Relaxed structures: amorphous Ga11Ge8S81

A learned potential made each cell by melting and quenching, and set its density. DFT then relaxed only the atoms.

A cell of the glass (Ga8Ge7S64), relaxed in r2SCAN-D3:
79
Lattice="12.945 0 0 0 12.945 0 0 0 12.945" pbc="T T T"
S 1.379 1.139 0.153
S 11.748 11.723 0.205
Ge 12.103 0.919 0.446
S 3.649 9.586 0.416
S 1.727 3.116 0.708
S 1.316 7.279 0.874
S 5.2 8.462 1.184
S 1.951 9.145 1.491
S 6.695 9.886 1.571
S 8.179 2.36 1.872
S 11.113 4.575 1.923
S 9.993 8.147 1.976
S 8.853 11.692 2.423
Ga 11.092 11.766 2.393
S 11.777 1.135 2.686
S 7.111 6.564 2.909
Ge 8.022 8.623 2.92
Ga 10.113 2.763 2.967
Ge 10.405 6.255 3.123
S 4.374 2.344 3.193
S 12.442 10.369 3.537
S 0.778 5.9 4.084
S 5.443 3.642 4.196
S 8.479 5.819 4.254
S 0.637 3.889 4.37
S 4.067 5.325 4.442
S 5.289 11.867 4.526
Ga 8.659 11.471 4.635
S 3.254 1.17 4.658
S 11.979 6.76 4.694
S 8.145 9.296 5.014
S 9.416 2.721 5.157
S 6.8 12.791 5.407
S 4.673 10.198 5.618
Ge 11.948 10.741 5.644
S 10.415 12.327 5.773
S 5.858 7.385 6.062
S 4.288 5.966 6.306
S 3.437 2.149 6.369
Ga 1.31 3.233 6.438
S 0.987 11.278 6.512
S 12.85 1.499 6.601
Ge 10.905 2.487 6.768
S 11.169 8.925 6.785
S 10.977 4.813 7.202
S 4.78 10.649 7.564
S 6.657 2.842 7.882
S 6.766 7.378 7.863
S 8.313 11.041 8.181
S 1.553 4.568 8.301
Ga 6.648 9.604 8.514
Ge 10.188 9.906 8.531
S 10.204 1.473 8.589
Ga 0.634 10.823 8.664
S 1.03 8.434 8.845
S 2.96 8.028 8.877
S 11.45 5.1 9.123
Ga 8.416 2.554 9.244
S 5.389 3.68 9.285
S 3.038 0.25 9.352
S 0.162 3.814 9.567
S 11.575 11.159 9.648
S 9.533 8.076 9.719
S 8.966 4.752 10.044
S 1.789 11.907 10.329
S 4.828 0.085 10.373
S 5.895 9.567 10.714
S 3.474 7.251 10.777
Ge 5.494 2.178 10.932
S 5.477 7.59 10.903
S 7.66 1.512 11.179
S 10.157 8.387 11.652
S 0.518 7.347 11.919
S 8.603 4.896 11.986
S 11.067 2.336 12.056
S 11.448 6.851 12.086
S 2.897 3.912 12.215
S 4.86 3.365 12.724
Ga 8.972 2.718 12.817

A cell of the glass (Ga10Ge6S66), relaxed in r2SCAN-D3:
82
Lattice="13.0986 0 0 0 13.0986 0 0 0 13.0986" pbc="T T T"
S 4.461 6.48 0.001
S 8.631 9.545 0.044
Ga 4.354 11.953 0.078
S 4.338 2.66 0.24
S 0.615 7.741 0.196
Ge 0.713 5.452 0.387
S 12.242 12.721 0.471
S 11.783 4.566 0.614
S 0.421 1.211 0.713
S 7.429 8.213 0.899
S 11.921 8.367 0.978
S 6.184 12.753 1.168
S 10.469 0.242 1.322
Ga 4.047 4.616 1.327
S 2.536 11.922 1.752
S 1.99 0.684 2.022
S 1.939 4.808 2.136
S 9.066 3.362 2.546
Ga 11.171 4.504 2.763
S 5.628 4.942 2.934
S 9.737 10.658 3.159
S 10.288 6.35 3.761
S 11.951 7.53 3.994
S 4.7 10.089 4.02
S 4.252 1.801 4.103
S 12.502 3.188 4.09
S 4.852 8.058 4.218
S 8.347 2.923 4.332
S 1.232 11.259 4.343
S 0.958 0.113 4.446
S 10.747 11.871 4.416
S 8.386 9.795 4.476
Ge 4.636 3.921 4.573
S 7.53 11.672 4.831
S 7.789 4.601 5.431
S 2.87 5.023 5.388
S 11.302 2.539 5.603
Ge 3.156 10.691 5.581
Ga 2.866 1.05 5.697
S 6.279 7.728 5.688
S 9.111 12.599 5.661
S 12.606 7.351 5.905
S 6.138 3.866 6.346
S 2.461 8.944 6.673
S 11.416 8.905 6.761
S 3.694 12.391 6.818
S 1.812 2.417 7.157
S 3.045 4.068 7.212
S 11.675 3.558 7.382
S 5.497 6.917 7.401
S 12.464 12.002 7.466
S 10.614 5.278 7.557
S 9.099 8.216 7.803
Ga 4.116 8.539 8.189
S 12.354 9.785 8.229
S 8.506 10.07 8.194
S 8.784 4.894 8.41
S 0.014 0.022 8.886
S 9.793 0.059 9.142
S 4.989 10.326 9.247
Ga 8.827 6.767 9.795
S 11.425 0.693 10.088
S 4.904 4.274 10.093
S 2.886 7.714 10.052
Ga 9.525 11.034 10.059
S 6.891 7.565 10.482
S 6.635 1.309 10.899
Ge 3.658 9.705 10.899
S 10.618 6.613 11.055
S 1.979 11.205 11.061
Ga 3.474 5.647 11.21
S 11.318 10.483 11.203
S 3.256 12.801 11.384
S 1.475 4.667 11.547
S 7.685 10.939 11.59
Ge 5.841 3.245 11.851
Ga 10.752 8.527 12.125
Ga 6.725 6.514 12.437
Ge 7.464 0.016 12.532
S 7.585 4.429 12.619
S 9.384 1.131 12.893
S 4.499 9.71 12.941

A cell of the glass (Ga8Ge6S63), relaxed in r2SCAN-D3:
77
Lattice="12.8365 0 0 0 12.8365 0 0 0 12.8365" pbc="T T T"
S 6.408 5.974 0.217
S 12.517 11.645 0.177
Ge 1.703 12.396 0.562
S 1.108 1.746 0.865
S 4.77 2.582 0.914
Ga 6.697 3.841 1.01
Ge 4.451 6.452 1.136
S 10.776 4.306 1.307
S 7.809 9.424 1.585
S 0.763 8.348 1.814
S 4.28 8.559 1.791
S 3.456 3.483 2.182
S 9.241 5.249 2.258
S 2.71 11.639 2.371
S 0.779 1.843 2.891
S 7.885 3.871 2.943
S 9.154 10.066 2.938
S 4.302 5.134 3.002
Ge 6.099 8.876 3.033
S 8.98 12.172 2.98
S 12.53 9.349 3.226
S 12.387 0.396 3.566
Ga 0.854 11.312 3.576
S 1.219 5.716 4.219
S 5.762 1.548 4.342
S 6.638 7.219 4.393
S 5.805 10.548 4.41
S 9.564 12.745 4.844
S 12.115 5.805 4.898
S 4.008 0.906 5.175
S 11.426 3.891 5.188
S 2.841 2.607 5.44
S 2.795 8.32 5.465
S 2.418 6.335 5.791
Ga 6.706 8.993 5.821
S 7.109 1.828 5.876
S 1.282 11.122 5.96
S 7.98 12.834 6.185
S 1.092 9.177 6.322
S 8.732 9.607 6.547
S 11.489 3.339 7.168
S 0.022 1.766 7.293
S 2.98 3.319 7.316
S 9.078 6.2 7.536
S 5.08 8.821 7.581
S 5.047 10.818 7.773
Ge 9.182 8.327 8.262
S 1.573 2.212 8.481
S 3.332 11.456 8.514
S 8.501 2.913 8.844
S 0.839 5.972 8.799
S 6.117 5.612 8.919
S 11.171 9.031 8.978
S 2.795 6.402 9.123
Ge 8.324 5.057 9.3
S 6.797 12.682 9.999
S 7.999 8.73 10.109
S 4.918 2.757 10.268
Ga 7.143 2.057 10.413
S 4.976 4.767 10.381
S 12.674 5.923 10.603
S 11.5 2.811 10.825
Ge 9.971 9.482 10.848
Ga 3.139 10.539 10.776
S 1.239 9.196 10.861
S 4.669 8.94 11.035
Ga 2.873 7.592 11.145
S 9.082 5.712 11.229
S 9.635 11.68 11.427
S 0.148 4.078 11.469
S 7.605 11.761 11.639
S 3.162 12.548 11.748
Ga 9.864 3.768 12.091
S 8.002 2.415 12.526
S 10.803 8.403 12.572
S 2.612 6.093 12.806
Ga 12.8 9.432 12.803

A cell of the glass (Ga8Ge7S64), relaxed in r2SCAN-D3:
79
Lattice="12.945 0 0 0 12.945 0 0 0 12.945" pbc="T T T"
Ge 10.106 11.764 0.029
S 7.087 3.545 0.373
S 9.628 9.61 0.439
S 2.583 1.695 0.581
S 12.142 12.358 0.775
S 8.552 0.037 1.082
S 5.693 2.28 1.109
Ge 4.77 7.638 1.145
Ge 3.321 10.828 1.341
S 9.628 1.752 1.417
S 3.928 5.426 1.389
S 2.838 8.651 1.5
S 5.428 11.277 1.667
S 12.611 6.867 1.867
S 12.407 8.921 1.979
S 10.436 9.35 2.31
Ge 11.394 0.793 2.392
S 6.453 7.849 2.487
S 1.955 11.786 2.822
S 12.491 2.722 2.982
S 4.85 4.772 3.039
Ga 5.907 9.89 3.431
S 12.703 6.249 3.805
S 10.832 3.391 4.063
S 11.084 12.579 4.2
S 3.229 4.249 4.26
S 1.469 7.178 4.491
S 7.719 10.644 4.48
S 4.718 0.25 4.69
S 7.806 1.506 4.69
Ge 3.196 11.476 4.662
S 4.166 9.556 4.904
Ga 9.957 1.314 5.179
Ga 6.918 12.509 5.409
S 1.461 0.976 5.907
S 4.217 3.733 5.932
S 8.416 5.663 5.872
S 7.761 7.611 6.133
S 12.147 9.069 6.107
Ga 3.622 1.525 6.293
Ga 11.37 3.783 6.344
S 1.799 11.92 6.345
S 0.678 4.233 6.643
Ga 1.167 6.521 6.64
S 11.01 10.511 7.002
S 10.066 5.573 7.094
S 10.682 1.875 7.263
S 12.289 7.644 7.566
S 7.278 2.76 7.682
S 3.074 6.967 7.713
S 7.069 12.127 7.68
S 6.819 7.777 7.953
S 6.189 4.321 8.311
S 4.008 1.241 8.487
Ge 6.168 0.937 8.595
S 12.165 11.269 8.573
Ga 0.682 3.894 8.978
S 0.387 1.614 9.132
S 8.08 8.684 9.332
S 11.891 5.167 9.53
S 2.41 6.508 9.617
S 2.664 4.49 9.885
S 9.418 7.361 10.065
S 11.395 10.456 10.255
S 6.248 4.49 10.361
S 9.486 2.484 10.499
S 6.473 0.807 10.84
S 9.815 11.752 10.753
S 4.903 9.305 11.01
S 2.915 9.856 11.047
S 12.909 1.3 11.093
Ge 7.462 2.744 11.188
Ga 10.908 4.075 11.215
S 8.493 6.362 11.702
S 5.064 7.436 11.862
S 12.698 2.943 12.22
S 2.796 11.552 12.198
S 10.066 5.628 12.724
S 4.03 2.769 12.889

A cell of the glass (Ga10Ge6S66), relaxed in r2SCAN-D3:
82
Lattice="13.0986 0 0 0 13.0986 0 0 0 13.0986" pbc="T T T"
Ga 3.327 7.576 0.011
S 5.557 8.226 0.037
Ga 2.189 11.358 0.202
S 1.227 1.965 0.433
S 8.277 11.41 0.406
S 9.124 0.229 0.487
S 10.565 8.959 0.497
S 0.028 12.044 0.623
S 3.127 5.494 0.843
S 3.999 12.667 0.816
S 3.595 1.567 0.862
S 12.386 8.815 1.394
S 2.543 9.313 1.478
S 6.795 4.743 1.596
S 8.745 5.571 1.644
S 7.089 2.779 1.672
S 9.202 10.147 1.666
S 12.607 6.791 1.834
S 0.373 1.872 2.137
S 12.953 12.856 2.431
S 3.465 2.225 2.773
S 3.677 5.966 2.786
S 9.861 4.442 2.88
S 4.002 9.68 2.916
Ga 5.693 1.998 3.404
S 6.2 12.875 3.418
Ga 0.373 6.575 3.912
S 2.229 5.249 4.032
S 9.836 7.895 4.326
S 0.784 8.754 4.54
S 2.317 12.084 4.596
S 9.036 1.748 4.747
Ga 9.886 5.696 4.829
Ga 3.037 8.912 4.835
S 5.7 3.34 5.185
S 12.201 5.178 5.32
S 6.669 12.685 5.385
S 11.758 11.538 5.512
S 8.713 12.989 5.549
S 1.695 0.647 5.603
Ge 7.729 3.099 6.039
S 4.203 7.555 6.218
S 9.522 8.735 6.188
S 3.022 10.987 6.23
Ga 12.668 9.621 6.307
S 8.557 5.097 6.522
Ge 0.069 12.669 6.729
S 1.621 3.702 7.108
S 11.184 8.287 7.323
Ge 12.999 5.11 7.471
S 1.333 10.777 7.543
S 6.237 9.688 7.66
S 4.347 8.724 7.881
S 7.645 1.946 7.974
S 12.352 0.944 8.169
S 0.827 6.958 8.233
S 5.862 5.102 8.435
S 11.3 4.227 8.568
S 4.035 2.078 9.021
Ge 2.785 3.917 8.972
Ge 6.085 2.987 9.118
S 7.189 9.593 9.406
S 4.17 5.609 9.479
S 8.157 7.692 9.515
S 9.147 12.549 9.916
S 12.178 10.906 10.126
Ga 12.936 13.039 10.138
Ga 12.18 3.638 10.535
Ga 0.852 6.52 10.491
S 2.033 13.08 10.614
S 1.392 4.178 10.779
S 10.256 11.079 10.869
S 2.401 7.979 11.146
S 2.3 11.062 11.068
S 6.613 2.619 11.281
S 8.635 3.03 11.346
S 11.856 6.72 11.365
Ge 9.566 0.975 11.492
S 11.807 1.51 11.512
S 8.237 7.391 11.511
S 6.402 6.643 12.156
S 11.549 4.914 12.285

A cell of the glass (Ga8Ge6S63), relaxed in r2SCAN-D3:
77
Lattice="12.8365 0 0 0 12.8365 0 0 0 12.8365" pbc="T T T"
S 6.073 0.357 0.087
S 1.454 0.58 0.082
S 1.521 5.28 0.098
S 6.865 6.447 0.457
Ge 0.752 7.267 0.63
S 3.088 1.703 0.769
Ga 11.004 9.186 1.411
S 5.067 6.212 1.459
S 2.262 8.642 1.636
S 11.819 7.128 1.895
S 9.383 12.745 1.885
S 8.82 9.157 2.018
S 12.513 10.757 2.113
Ga 5.959 0.446 2.31
S 3.475 0.864 2.554
S 10.494 3.166 2.563
S 9.67 4.969 2.805
S 6.772 2.502 2.941
S 1.054 9.558 3.036
Ge 8.456 11.07 3.046
S 1.572 3.737 3.153
S 5.545 5.674 3.384
S 6.296 11.39 3.442
Ge 12.291 3.029 4.012
S 6.723 7.262 4.03
S 2.877 2.608 4.139
S 12.519 0.903 4.348
S 8.083 2.265 4.477
S 4.231 9.187 4.971
Ga 9.965 5.259 5.066
S 9.543 11.293 5.069
S 7.923 4.006 5.421
Ga 1.54 1.088 5.631
S 3.001 12.265 5.593
S 11.901 4.365 5.703
S 5.904 8.157 5.662
S 9.589 7.348 5.791
S 11.573 7.978 5.836
S 2.682 8.411 6.051
S 8.013 11.89 6.318
S 4.756 2.061 6.94
S 0.101 11.176 6.927
S 4.184 5.321 7.337
S 1.199 2.297 7.479
S 5.555 3.826 7.602
Ga 2.347 11.368 7.558
S 10.057 1.637 7.659
S 12.131 8.137 7.786
S 2.911 9.175 7.926
S 7.953 10.575 7.897
S 11.903 10.144 8.306
Ge 3.074 1.744 8.531
S 9.439 3.312 8.663
S 10.516 0.178 8.988
S 7.13 7.307 9.066
S 0.944 5.706 9.233
S 3.038 12.532 9.35
S 6.885 0.787 9.4
Ga 3.123 5.132 9.379
Ge 8.476 12.127 9.488
S 5.351 7.903 9.949
S 9.977 5.927 9.988
S 3.518 3.051 10.246
Ga 8.08 2.446 10.321
S 8.706 7.541 10.425
S 12.685 2.55 10.85
S 6.841 4.318 10.802
S 4.246 6.524 10.924
Ga 0.21 4.781 11.135
S 8.612 11.111 11.466
S 0.259 8.532 11.57
S 10.828 5.571 11.763
S 11.261 9.28 11.874
S 9.335 1.88 12.093
S 12.656 1.752 12.743
S 7.566 4.617 12.705
Ge 8.266 0.091 12.781
